Relaxed point defects in Y3AlO6 (Cmc21)

Each is one defect in a periodic cell, named by the atoms that it adds and removes. Nearby atoms may have rearranged, and its site needn't be the most stable one. Unless it was free, the lattice is the bulk crystal's, which may come from another functional.

One interstitial F atom (Al8FO48Y24, charge +2, atomic moments summing to 0.9 μB), loosely relaxed in r2SCAN:
81
Lattice="-8.8177 0 5.3545 -8.8177 0 -5.3545 0 -11.0506 0" pbc="T T T"
Al -8.766 -3.333 -4.917
O -8.788 -4.972 -4.226
O -10.517 -10.662 -4.095
O -8.794 -7.858 -4.022
O -7.4 -2.583 -4.044
O -10.078 -2.509 -4.026
F -7.247 -10.905 -3.935
O -9.49 -10.334 -3.197
Y -7.086 -4.432 -2.452
Y -8.646 -1.353 -2.524
Y -6.004 -9.836 -2.373
Y -10.486 -4.398 -2.447
Y -11.61 -9.798 -2.319
Al -8.822 -7.696 -2.252
Al -13.142 -2.162 -2.281
Al -4.415 -2.174 -2.279
O -8.8 -6.042 -1.585
O -13.165 -0.522 -1.565
O -4.352 -0.531 -1.581
O -7.466 -8.452 -1.381
O -14.51 -2.892 -1.405
O -11.813 -2.909 -1.379
O -5.768 -2.897 -1.398
O -3.057 -2.924 -1.398
O -13.259 -8.688 -1.297
O -4.365 -8.715 -1.307
O -10.168 -8.408 -1.311
O -8.772 -3.208 -1.291
O -7.326 -0.172 -1.258
O -14.624 -5.693 -1.218
O -11.786 -5.716 -1.228
O -5.807 -5.733 -1.224
O -2.976 -5.719 -1.216
O -10.186 -0.22 -1.246
Y -8.775 -9.897 -0.001
Y -13.181 -4.417 -0.013
Y -4.415 -4.417 -0.021
Y -2.717 -1.292 0.11
Y -14.806 -1.234 0.123
Y -15.916 -6.68 0.232
Y -10.502 -6.708 0.239
Y -7.109 -6.7 0.233
Y -1.696 -6.697 0.245
Y -11.489 -1.244 0.246
Y -6.064 -1.184 0.254
Al -13.25 -8.919 0.453
Al -4.384 -8.912 0.451
Al -8.774 -3.42 0.462
O -13.234 -10.574 1.108
O -4.461 -10.559 1.116
O -8.781 -5.059 1.125
O -14.609 -8.2 1.333
O -11.887 -8.177 1.314
O -5.752 -8.156 1.297
O -10.125 -2.657 1.319
O -7.43 -2.64 1.314
O -13.182 -2.377 1.324
O -4.349 -2.371 1.322
O -10.21 -10.909 1.426
O -3.059 -8.155 1.361
O -8.802 -7.908 1.35
O -2.975 -5.334 1.45
O -7.4 -10.903 1.452
O -14.602 -5.373 1.451
O -11.781 -5.363 1.465
O -5.811 -5.355 1.454
Y -13.189 -6.671 2.671
Y -4.407 -6.65 2.662
Y -8.779 -1.171 2.661
Y -11.488 -9.885 2.882
Y -6.103 -9.861 2.859
Y -10.48 -4.387 2.917
Y -7.091 -4.36 2.912
Al -8.803 -7.635 3.087
O -8.809 -6.011 3.798
O -10.128 -8.43 3.973
O -7.46 -8.409 3.962
O -8.785 -3.138 4.042
O -10.172 -0.159 4.142
O -7.365 -0.139 4.171
Y -8.757 -9.81 5.214

One interstitial F atom (Al16FO96Y48, charge +1), relaxed in r2SCAN:
161
Lattice="8.8177 0 10.709 -8.8177 0 10.709 8.8177 -11.0506 0" pbc="T T T"
O 5.768 -8.148 1.304
O 1.799 -2.313 1.983
Y 4.422 -6.66 2.675
Y -0.084 -1.177 2.744
Y 6.108 -9.862 2.906
Y 1.691 -4.417 2.997
O 4.422 -8.687 4.034
O 7.477 -8.419 3.986
O 3.09 -2.93 4.033
O 5.828 -5.692 4.136
O -0.044 -3.157 4.054
O -1.433 -0.167 4.15
O 1.399 -0.147 4.084
O 3.003 -5.738 4.161
Y 8.811 -9.892 5.357
Y 4.408 -4.382 5.353
Y 1.695 -6.708 5.613
Y 7.112 -6.7 5.585
Y -2.729 -1.159 5.604
Y 2.698 -1.181 5.573
Al 4.417 -8.902 5.786
Al -0.026 -3.371 5.806
O 4.4 -10.548 6.467
O 13.226 -10.536 6.459
O -0.015 -5.021 6.466
O 8.804 -5.016 6.467
O 7.457 -2.616 6.648
O 3.064 -8.151 6.662
O 5.76 -8.159 6.672
O 11.876 -8.136 6.667
O 8.817 -7.873 6.721
O -1.366 -2.617 6.683
O 1.336 -2.623 6.66
O 4.399 -2.346 6.716
O 7.398 -10.864 6.817
O 10.234 -10.871 6.795
O 5.799 -5.371 6.803
O 2.982 -5.346 6.823
Y 4.395 -6.658 8.034
Y 0 -1.13 8.025
Y 7.076 -4.348 8.219
Y 6.108 -9.87 8.273
Y 11.518 -9.865 8.262
Y 2.694 -9.837 8.253
Y -1.693 -4.357 8.274
Y 1.701 -4.338 8.273
Al 8.82 -7.655 8.474
Al -0.013 -7.643 8.458
Al -4.389 -2.152 8.457
Al 4.401 -2.134 8.467
O -0.022 -6.003 9.136
O -4.394 -0.502 9.142
O 4.405 -0.485 9.141
O 8.814 -6.013 9.17
O 1.337 -8.382 9.334
O 7.467 -8.411 9.343
O 8.715 -3.178 9.311
O -3.046 -2.895 9.338
O 3.053 -2.882 9.345
O 4.395 -8.684 9.399
O 13.219 -8.68 9.385
O 10.169 -8.404 9.35
O 0.003 -3.15 9.395
O 5.748 -2.879 9.352
O -2.997 -5.696 9.502
O 2.989 -5.687 9.504
O 5.815 -5.69 9.491
O 11.81 -5.67 9.51
O -1.399 -0.157 9.491
O 1.415 -0.159 9.487
O 7.383 -0.161 9.494
O -7.396 -0.093 9.538
Y -0.079 -9.854 10.639
Y 8.833 -9.895 10.704
Y -4.39 -4.374 10.72
Y 4.408 -4.37 10.712
Y 7.093 -6.722 10.928
Y -2.635 -1.204 10.943
Y 2.701 -1.165 10.943
Y -5.946 -1.095 10.858
Y 6.065 -1.136 10.949
Y -1.695 -6.672 10.953
Y 1.697 -6.682 10.954
Y 10.521 -6.668 10.956
Al 8.604 -3.39 11.041
Al 4.381 -8.888 11.15
Al 13.228 -8.887 11.137
Al 0.028 -3.383 11.144
O 9.846 -2.164 11.428
O 4.348 -10.534 11.825
O 13.249 -10.536 11.812
O 0.021 -5.032 11.811
O 8.907 -4.912 11.85
O 5.744 -8.162 12.017
O 11.883 -8.137 12.021
O 7.355 -2.666 12.047
O -1.313 -2.632 12.027
O 1.366 -2.626 12.027
O -4.321 -2.35 12.044
O 3.039 -8.156 12.051
O -0.003 -7.895 12.065
O 8.808 -7.841 12.069
O 4.391 -2.342 12.07
O 7.414 -10.866 12.171
O 10.239 -10.862 12.174
O 16.265 -10.877 12.175
F 1.424 -10.711 12.161
O 5.84 -5.362 12.17
O -2.981 -5.34 12.177
O 3.005 -5.343 12.181
O 11.813 -5.311 12.197
Y 4.408 -6.649 13.388
Y 0.016 -1.136 13.392
Y 6.131 -9.874 13.62
Y 11.531 -9.869 13.631
Y 7.102 -4.363 13.648
Y -1.693 -4.34 13.635
Y 1.704 -4.347 13.631
Y 2.777 -9.833 13.707
Al 0.008 -7.667 13.818
Al 8.815 -7.664 13.825
Al -4.42 -2.154 13.804
Al 4.402 -2.138 13.824
O 0.005 -6.021 14.494
O 8.817 -6.017 14.503
O -4.437 -0.498 14.485
O 4.407 -0.488 14.493
O 1.36 -8.408 14.705
O 7.463 -8.412 14.696
O 10.161 -8.417 14.701
O 0.009 -3.157 14.747
O -3.056 -2.881 14.69
O 3.055 -2.885 14.708
O 5.751 -2.888 14.706
O 4.415 -8.686 14.758
O -1.415 -0.167 14.847
O 2.997 -5.693 14.86
O 5.811 -5.699 14.859
O 1.415 -0.163 14.856
Y 8.811 -9.907 16.063
Y 4.401 -4.372 16.073
Y 1.69 -6.674 16.31
Y 7.111 -6.686 16.31
Y -2.717 -1.169 16.292
Y 2.701 -1.164 16.307
Al 4.412 -8.884 16.515
Al -0.001 -3.367 16.5
O 5.76 -8.143 17.388
O 8.811 -7.88 17.421
O 1.34 -2.617 17.392
O 4.404 -2.353 17.421
O 7.4 -10.874 17.529
O 10.221 -10.871 17.54
O 2.976 -5.328 17.541
O 5.813 -5.342 17.535
Y -0.009 -1.127 18.741
Y 4.397 -6.649 18.751
Y 6.082 -9.879 18.96
Y 1.685 -4.338 18.989
O 7.465 -8.418 20.044
O 3.069 -2.861 20.067

One interstitial S atom (Al8O48SY24, charge -2), relaxed in r2SCAN:
81
Lattice="-8.8177 0 5.3545 -8.8177 0 -5.3545 0 -11.0506 0" pbc="T T T"
Y -8.756 -9.891 -5.258
Al -8.791 -3.357 -4.935
O -8.869 -5.01 -4.295
O -10.154 -2.618 -4.082
O -9.018 -7.876 -3.966
O -7.46 -2.676 -4.016
O -10.214 -10.919 -3.875
O -7.399 -11.046 -3.763
Y -8.843 -1.204 -2.633
Y -13.213 -6.742 -2.452
Y -10.483 -4.333 -2.532
Y -11.54 -9.949 -2.443
Y -7.131 -4.419 -2.393
Y -6.114 -10.103 -2.202
Al -8.838 -7.727 -2.219
Al -13.208 -2.19 -2.215
Al -4.414 -2.244 -2.21
O -8.727 -6.066 -1.601
O -13.227 -0.56 -1.557
O -4.431 -0.6 -1.528
O -13.215 -8.931 -1.449
O -10.239 -8.431 -1.35
O -14.585 -2.892 -1.367
O -11.834 -2.878 -1.366
O -4.452 -8.785 -1.25
O -7.569 -8.56 -1.267
O -14.771 -5.584 -1.306
O -11.662 -5.531 -1.322
O -8.838 -3.198 -1.313
O -5.758 -2.975 -1.318
O -3.052 -2.945 -1.323
O -5.829 -5.792 -1.238
O -3.04 -5.763 -1.245
O -10.242 -0.188 -1.174
O -7.47 -0.325 -1.085
O -13.009 -6.965 0.025
Y -13.214 -4.501 -0.02
Y -4.426 -4.496 0.003
Y -8.867 -9.94 0.071
Y -16.124 -6.457 0.094
Y -10.723 -6.758 0.222
Y -1.824 -6.804 0.247
Y -7.167 -6.746 0.247
Y -14.895 -1.197 0.27
Y -11.557 -1.178 0.268
Y -6.098 -1.24 0.331
Y -2.716 -1.199 0.25
Al -13.079 -8.767 0.357
Al -8.865 -3.388 0.436
Al -4.473 -8.943 0.494
O -4.428 -10.623 1.1
O -13.092 -10.547 1.055
O -8.761 -5.014 1.123
S -15.045 -8.375 1.345
O -5.833 -8.221 1.35
O -8.895 -7.89 1.346
O -7.498 -2.624 1.289
O -3.138 -8.205 1.368
O -5.824 -5.428 1.443
O -14.722 -5.275 1.431
O -10.168 -2.638 1.356
O -13.234 -2.387 1.394
O -4.406 -2.435 1.388
O -10.226 -10.937 1.529
O -7.416 -10.919 1.518
O -3.024 -5.412 1.455
O -11.762 -5.231 1.503
O -11.744 -8.301 1.565
Y -13.228 -6.663 2.542
Y -8.832 -1.154 2.727
Y -7.108 -4.299 2.789
Y -11.573 -9.952 2.969
Y -6.156 -9.88 2.969
Y -10.492 -4.393 2.969
Al -8.927 -7.713 3.093
O -8.946 -6.054 3.764
O -7.532 -8.387 3.928
O -8.776 -3.171 4.03
O -10.189 -8.503 4.058
O -10.21 -0.221 4.203
O -7.411 -0.174 4.222

One interstitial S atom (Al8O48SY24), loosely relaxed in r2SCAN:
81
Lattice="-8.8177 0 5.3545 -8.8177 0 -5.3545 0 -11.0506 0" pbc="T T T"
Y -8.819 -9.922 -5.327
Al -8.92 -3.452 -4.864
O -8.907 -5.1 -4.232
O -8.813 -7.912 -3.969
O -10.234 -2.646 -4.013
O -7.427 -10.954 -3.872
O -10.244 -10.873 -3.87
O -7.598 -2.766 -3.903
Y -4.406 -6.667 -2.673
Y -8.856 -1.161 -2.64
Y -6.118 -9.885 -2.442
Y -11.483 -9.809 -2.432
Y -10.517 -4.379 -2.433
Y -7.14 -4.405 -2.371
Al -13.226 -2.218 -2.35
Al -4.408 -2.193 -2.253
Al -8.796 -7.678 -2.224
O -13.227 -0.43 -2.19
O -8.808 -6.027 -1.558
O -4.409 -0.56 -1.578
O -4.407 -8.649 -1.365
O -13.224 -8.431 -1.361
O -14.557 -2.88 -1.402
O -11.893 -2.878 -1.402
O -5.768 -2.933 -1.376
O -3.048 -2.932 -1.376
O -10.141 -8.415 -1.334
O -7.463 -8.428 -1.341
O -14.652 -5.665 -1.191
O -11.798 -5.665 -1.192
O -5.82 -5.736 -1.195
O -2.994 -5.735 -1.195
O -8.868 -3.175 -1.235
O -10.211 -0.204 -1.199
O -7.416 -0.182 -1.198
S -13.225 -10.976 -0.433
Y -8.812 -9.923 0.025
Y -13.225 -4.399 0.029
Y -4.407 -4.394 -0.005
Y -15.953 -6.681 0.249
Y -10.497 -6.679 0.248
Y -6.069 -1.146 0.22
Y -2.746 -1.147 0.219
Y -7.105 -6.732 0.261
Y -1.709 -6.732 0.262
Y -15.21 -1.453 0.271
Y -11.244 -1.45 0.274
Al -4.407 -8.885 0.38
Al -13.225 -8.775 0.405
Al -8.714 -3.452 0.491
O -4.406 -10.559 0.867
O -8.726 -5.1 1.122
O -5.744 -8.162 1.306
O -3.071 -8.161 1.307
O -14.598 -8.089 1.293
O -11.851 -8.088 1.292
O -7.4 -2.646 1.341
O -4.408 -2.439 1.276
O -13.224 -10.322 1.438
O -8.819 -7.913 1.385
O -13.227 -2.403 1.352
O -10.203 -10.952 1.484
O -7.388 -10.872 1.486
O -5.825 -5.352 1.469
O -2.99 -5.352 1.469
O -14.664 -5.32 1.485
O -11.786 -5.32 1.485
O -10.036 -2.765 1.45
Y -4.407 -6.632 2.674
Y -8.777 -1.162 2.716
Y -11.515 -9.884 2.912
Y -6.148 -9.808 2.923
Y -7.116 -4.38 2.921
Y -10.493 -4.403 2.982
Al -8.836 -7.678 3.13
O -8.823 -6.026 3.796
O -10.169 -8.428 4.014
O -7.491 -8.414 4.02
O -8.765 -3.175 4.119
O -10.217 -0.18 4.156
O -7.422 -0.203 4.154

One interstitial S atom (Al8O48SY24, charge +2), loosely relaxed in r2SCAN:
81
Lattice="-8.8177 0 5.3545 -8.8177 0 -5.3545 0 -11.0506 0" pbc="T T T"
Al -8.748 -3.439 -4.991
O -7.221 -2.849 -4.35
O -8.81 -5.068 -4.233
O -10.135 -2.715 -4.167
O -8.832 -7.958 -3.976
O -10.388 -10.929 -3.859
O -7.513 -0.038 -3.746
S -7.039 -1.187 -2.658
Y -10.457 -4.502 -2.472
Y -7.102 -4.385 -2.451
Y -9.583 -1.416 -2.469
Y -11.597 -9.777 -2.438
Y -5.98 -9.727 -2.436
Al -13.053 -2.099 -2.303
Al -4.419 -2.113 -2.275
Al -8.822 -7.697 -2.233
O -8.786 -6.047 -1.576
O -11.499 -2.593 -1.61
O -13.243 -0.476 -1.591
O -4.305 -0.475 -1.55
O -14.338 -2.936 -1.435
O -3.076 -2.9 -1.416
O -13.274 -8.65 -1.314
O -4.422 -8.654 -1.298
O -7.491 -8.49 -1.349
O -10.207 -8.349 -1.345
O -8.809 -3.261 -1.292
O -5.76 -2.855 -1.337
O -7.296 -0.264 -1.306
O -14.673 -5.708 -1.193
O -5.82 -5.689 -1.206
O -2.981 -5.695 -1.209
O -11.838 -5.619 -1.193
O -10.325 -11.04 -1.091
Y -0.071 -9.933 0.029
Y -4.384 -4.388 -0.008
Y -8.887 -9.801 0.079
Y -13.295 -4.413 0.064
Y -14.805 -1.235 0.057
Y -2.713 -1.201 0.126
Y -15.97 -6.715 0.241
Y -1.711 -6.712 0.232
Y -10.53 -6.662 0.253
Y -7.136 -6.651 0.253
Y -11.535 -1.121 0.342
Al -13.231 -8.897 0.426
Y -6.022 -1.173 0.375
Al -4.457 -8.877 0.459
Al -8.787 -3.394 0.461
O -13.273 -10.546 1.107
O -4.51 -10.519 1.123
O -8.799 -5.033 1.141
O -14.602 -8.198 1.326
O -11.89 -8.156 1.318
O -5.802 -8.117 1.328
O -3.093 -8.148 1.317
O -10.133 -2.597 1.297
O -7.433 -2.623 1.33
O -13.162 -2.383 1.327
O -4.342 -2.347 1.316
O -7.431 -10.862 1.41
O -8.858 -7.88 1.386
O -10.235 -10.848 1.522
O -14.623 -5.424 1.483
O -3.003 -5.375 1.465
O -11.812 -5.341 1.476
O -5.819 -5.326 1.461
Y -13.191 -6.645 2.696
Y -4.44 -6.631 2.678
Y -8.811 -1.142 2.673
Y -6.154 -9.83 2.912
Y -10.5 -4.349 2.916
Y -7.077 -4.332 2.924
Y -11.506 -9.85 2.957
Al -8.84 -7.661 3.141
O -8.84 -6.027 3.823
O -10.176 -8.433 4.033
O -7.512 -8.433 4.023
O -8.793 -3.164 3.975
O -10.193 -0.158 4.149
O -7.405 -0.152 4.193

One interstitial S atom (Al8O48SY24, charge +4), loosely relaxed in r2SCAN:
81
Lattice="-8.8177 0 5.3545 -8.8177 0 -5.3545 0 -11.0506 0" pbc="T T T"
Al -8.923 -3.422 -4.834
O -8.836 -5.069 -4.181
O -10.297 -2.726 -3.985
O -10.034 -11.008 -3.897
O -8.879 -7.963 -3.876
O -7.619 -2.609 -3.923
Y -11.566 -10.056 -2.676
Y -8.996 -1.34 -2.482
Y -10.564 -4.452 -2.397
Y -7.138 -4.415 -2.38
Al -13.206 -2.22 -2.295
Al -4.53 -2.089 -2.295
Al -8.991 -7.713 -2.132
Y -6.135 -9.859 -2.021
O -4.491 -0.399 -1.719
O -13.335 -0.571 -1.626
O -13.05 -8.689 -1.497
O -8.904 -6.075 -1.473
O -14.54 -3.051 -1.467
O -11.872 -2.928 -1.36
O -5.82 -2.884 -1.36
O -3.144 -2.808 -1.415
O -4.441 -8.607 -1.286
O -7.652 -8.484 -1.264
O -14.686 -5.773 -1.193
O -5.827 -5.733 -1.203
O -2.991 -5.639 -1.174
O -8.877 -3.247 -1.247
O -7.503 -0.254 -1.226
O -10.353 -0.156 -1.203
O -10.397 -8.455 -1.096
O -11.824 -5.797 -1.127
Al -11.957 -8.675 -0.152
Y -0.142 -9.847 -0.059
Y -13.245 -4.47 -0.018
Y -4.453 -4.383 0.033
Y -15.176 -1.604 -0.01
Y -8.86 -9.939 0.097
Y -16.05 -6.631 0.243
Y -11.587 -1.254 0.225
Y -2.706 -1.256 0.174
Y -7.067 -6.77 0.269
Y -1.717 -6.676 0.271
Y -6.157 -1.264 0.305
S -14.44 -9.664 0.435
Y -10.343 -6.383 0.411
Al -4.358 -8.901 0.46
Al -8.84 -3.351 0.504
O -12.965 -10.095 0.775
O -4.298 -10.597 1.013
O -8.819 -4.962 1.236
O -15.296 -10.655 1.267
O -14.607 -8.384 1.257
O -5.734 -8.227 1.329
O -2.979 -8.213 1.293
O -10.19 -2.579 1.349
O -4.423 -2.376 1.312
O -13.38 -2.249 1.287
O -11.727 -7.921 1.378
O -8.785 -7.85 1.408
O -7.501 -2.615 1.38
O -7.422 -10.879 1.509
O -10.366 -10.819 1.451
O -14.664 -5.441 1.483
O -5.851 -5.385 1.475
O -3.038 -5.388 1.498
O -11.809 -5.168 1.53
Y -4.425 -6.688 2.685
Y -13.139 -6.583 2.711
Y -8.905 -1.118 2.689
Y -11.556 -9.79 2.949
Y -7.174 -4.434 2.902
Y -6.134 -9.886 2.99
Y -10.544 -4.233 3.017
Al -8.813 -7.637 3.146
O -8.818 -6.007 3.868
O -10.173 -8.39 4.016
O -7.493 -8.41 4.061
O -8.781 -3.09 4.148
O -10.326 -0.102 4.126
O -7.541 -0.182 4.222

One interstitial S atom (Al8O48SY24, charge +1, atomic moments summing to 0.8 μB), loosely relaxed in r2SCAN:
81
Lattice="-8.8177 0 5.3545 -8.8177 0 -5.3545 0 -11.0506 0" pbc="T T T"
Y -8.795 -9.921 -5.341
Al -8.945 -3.469 -4.859
O -8.926 -5.113 -4.231
O -8.824 -7.926 -3.963
O -10.262 -2.669 -4.021
O -7.381 -10.97 -3.903
O -10.215 -10.89 -3.894
O -7.627 -2.77 -3.898
Y -8.833 -1.157 -2.658
Y -4.408 -6.6 -2.633
Y -11.466 -9.855 -2.465
Y -6.14 -9.867 -2.439
Y -10.524 -4.416 -2.435
Y -7.143 -4.386 -2.353
Al -13.225 -2.215 -2.356
Al -4.407 -2.147 -2.299
Al -8.818 -7.677 -2.218
O -13.225 -0.446 -2.051
O -4.407 -0.496 -1.657
O -8.819 -6.024 -1.555
O -4.407 -8.643 -1.354
O -14.547 -2.927 -1.429
O -11.904 -2.927 -1.429
O -5.76 -2.891 -1.406
O -3.054 -2.891 -1.406
O -13.225 -8.624 -1.303
O -10.166 -8.417 -1.333
O -7.476 -8.422 -1.337
O -14.64 -5.724 -1.181
O -11.81 -5.724 -1.181
O -5.826 -5.7 -1.174
O -2.989 -5.7 -1.174
O -8.895 -3.157 -1.219
O -10.212 -0.208 -1.232
O -7.42 -0.164 -1.214
S -13.226 -11.004 -0.228
Y -8.838 -9.922 0.014
Y -13.225 -4.417 0.007
Y -4.407 -4.373 0.014
Y -15.27 -1.521 0.185
Y -11.18 -1.521 0.185
Y -6.089 -1.154 0.204
Y -2.727 -1.154 0.204
Y -7.092 -6.745 0.265
Y -1.723 -6.745 0.265
Y -15.993 -6.645 0.271
Y -10.458 -6.644 0.27
Al -4.407 -8.909 0.389
Al -13.225 -8.604 0.461
Al -8.688 -3.468 0.496
O -4.408 -10.581 0.91
O -8.706 -5.113 1.124
O -13.225 -10.22 1.34
O -5.742 -8.185 1.319
O -3.073 -8.184 1.32
O -14.607 -8.01 1.339
O -11.844 -8.009 1.339
O -7.371 -2.669 1.335
O -4.408 -2.409 1.268
O -13.225 -2.343 1.289
O -8.809 -7.926 1.391
O -10.253 -10.97 1.452
O -7.417 -10.89 1.461
O -5.8 -5.381 1.486
O -3.014 -5.382 1.486
O -14.673 -5.268 1.488
O -11.778 -5.269 1.488
O -10.005 -2.77 1.457
Y -4.408 -6.67 2.675
Y -8.8 -1.157 2.696
Y -11.493 -9.866 2.916
Y -6.167 -9.855 2.89
Y -7.109 -4.416 2.92
Y -10.49 -4.387 3.001
Al -8.815 -7.677 3.136
O -8.814 -6.024 3.8
O -10.156 -8.422 4.017
O -7.466 -8.416 4.021
O -8.737 -3.156 4.135
O -10.212 -0.164 4.141
O -7.421 -0.208 4.123

One interstitial S atom (Al8O48SY24, charge +3, atomic moments summing to 0.8 μB), loosely relaxed in r2SCAN:
81
Lattice="-8.8177 0 5.3545 -8.8177 0 -5.3545 0 -11.0506 0" pbc="T T T"
Al -8.799 -3.409 -4.963
O -8.775 -5.034 -4.218
O -7.345 -2.691 -4.192
O -10.195 -2.721 -4.143
O -8.816 -7.953 -3.973
O -10.324 -10.937 -3.843
O -7.436 -0.07 -3.761
Y -13.244 -6.638 -2.665
S -7.009 -1.204 -2.736
Y -10.453 -4.52 -2.47
Y -11.591 -9.779 -2.443
Y -5.982 -9.666 -2.421
Y -7.104 -4.439 -2.416
Y -9.636 -1.444 -2.424
Al -13.063 -2.12 -2.317
Al -4.422 -2.134 -2.27
Al -8.823 -7.707 -2.228
O -8.767 -6.057 -1.569
O -11.517 -2.612 -1.593
O -13.261 -0.486 -1.626
O -4.39 -0.476 -1.568
O -14.35 -2.936 -1.414
O -5.766 -2.888 -1.351
O -3.065 -2.881 -1.413
O -7.408 -0.398 -1.4
O -13.277 -8.664 -1.33
O -4.407 -8.644 -1.304
O -7.504 -8.526 -1.335
O -10.209 -8.353 -1.345
O -8.788 -3.247 -1.295
O -14.656 -5.702 -1.192
O -5.809 -5.726 -1.197
O -2.969 -5.688 -1.203
O -11.82 -5.627 -1.192
O -10.357 -11.049 -1.071
Y -0.08 -9.907 0.006
Y -4.379 -4.393 -0.002
Y -14.766 -1.194 -0.024
Y -8.936 -9.785 0.1
Y -13.258 -4.42 0.059
Y -2.728 -1.18 0.138
Y -15.957 -6.701 0.235
Y -1.699 -6.706 0.236
Y -10.52 -6.659 0.258
Y -7.124 -6.665 0.273
Y -6.032 -1.2 0.346
Al -13.225 -8.893 0.412
Y -11.537 -1.133 0.372
Al -4.433 -8.88 0.452
Al -8.779 -3.395 0.465
O -13.279 -10.55 1.073
O -4.476 -10.534 1.089
O -8.788 -5.034 1.141
O -14.589 -8.189 1.332
O -11.886 -8.157 1.315
O -3.071 -8.154 1.311
O -5.78 -8.126 1.32
O -10.128 -2.603 1.305
O -7.433 -2.621 1.34
O -13.204 -2.376 1.325
O -4.366 -2.357 1.307
O -7.429 -10.863 1.363
O -8.852 -7.88 1.39
O -10.239 -10.858 1.538
O -14.618 -5.39 1.479
O -2.993 -5.383 1.467
O -11.789 -5.332 1.483
O -5.81 -5.335 1.466
Y -13.172 -6.623 2.689
Y -8.809 -1.145 2.679
Y -6.16 -9.806 2.876
Y -10.488 -4.345 2.929
Y -7.079 -4.347 2.922
Y -11.506 -9.838 2.951
Al -8.833 -7.65 3.141
O -8.83 -6.017 3.828
O -10.17 -8.425 4.031
O -7.503 -8.421 4.018
O -8.761 -3.146 4.01
O -10.21 -0.144 4.155
O -7.412 -0.124 4.177
